Relaxed structures from a DFT study of a free-standing (100) film of 8 cation layers cut from polar orthorhombic (Pca21) ZrO2; polar axis c, with 2 × (O replaced by 2 F) on each face per 26 Å² cell

They can include metastable forms, forms that only their symmetry keeps from distorting, and reference structures, such as a clean host or a free molecule. Many lattices were held, and may come from another functional. Learned potentials proposed many of the starting structures, and made any amorphous part.

A film (8 F, 28 O and 16 Zr atoms), relaxed in r2SCAN+rVV10:
52
Lattice="5.0622 0 0 0 5.0847 0 0 0 36.3" pbc="T T F"
F 0.427 3.498 6.999
F 2.649 2.431 7.791
F 2.972 4.972 7.806
F 0.434 0.673 8.359
Zr 1.34 3.803 8.632
Zr 3.67 1.27 9.172
O 4.737 3.113 9.603
O 2.271 5.082 10.2
O 2.365 2.53 10.329
O 4.667 0.582 10.876
Zr 3.702 3.806 11.393
Zr 1.354 1.256 11.734
O 0.352 3.113 12.254
O 2.732 5.074 12.805
O 2.717 2.531 12.968
O 0.358 0.565 13.501
Zr 1.347 3.799 14.034
Zr 3.704 1.256 14.364
O 4.697 3.105 14.893
O 2.329 5.076 15.428
O 2.332 2.533 15.607
O 4.699 0.56 16.136
Zr 3.705 3.799 16.67
Zr 1.348 1.256 16.997
O 0.354 3.102 17.529
O 2.722 5.076 18.06
O 2.722 2.534 18.242
O 0.354 0.559 18.773
Zr 1.348 3.798 19.305
Zr 3.705 1.256 19.632
O 4.7 3.102 20.165
O 2.333 5.074 20.695
O 2.33 2.532 20.874
O 4.698 0.561 21.409
Zr 3.706 3.796 21.938
Zr 1.348 1.255 22.268
O 0.36 3.105 22.801
O 2.718 5.071 23.334
O 2.734 2.529 23.497
O 0.354 0.568 24.048
Zr 1.356 3.796 24.568
Zr 3.704 1.261 24.908
O 4.668 3.122 25.425
O 2.366 5.07 25.973
O 2.274 2.536 26.101
O 4.74 0.568 26.698
Zr 3.672 3.809 27.13
Zr 1.342 1.257 27.669
F 0.436 3.212 27.943
F 2.974 2.426 28.495
F 2.653 4.971 28.511
F 0.427 0.949 29.301
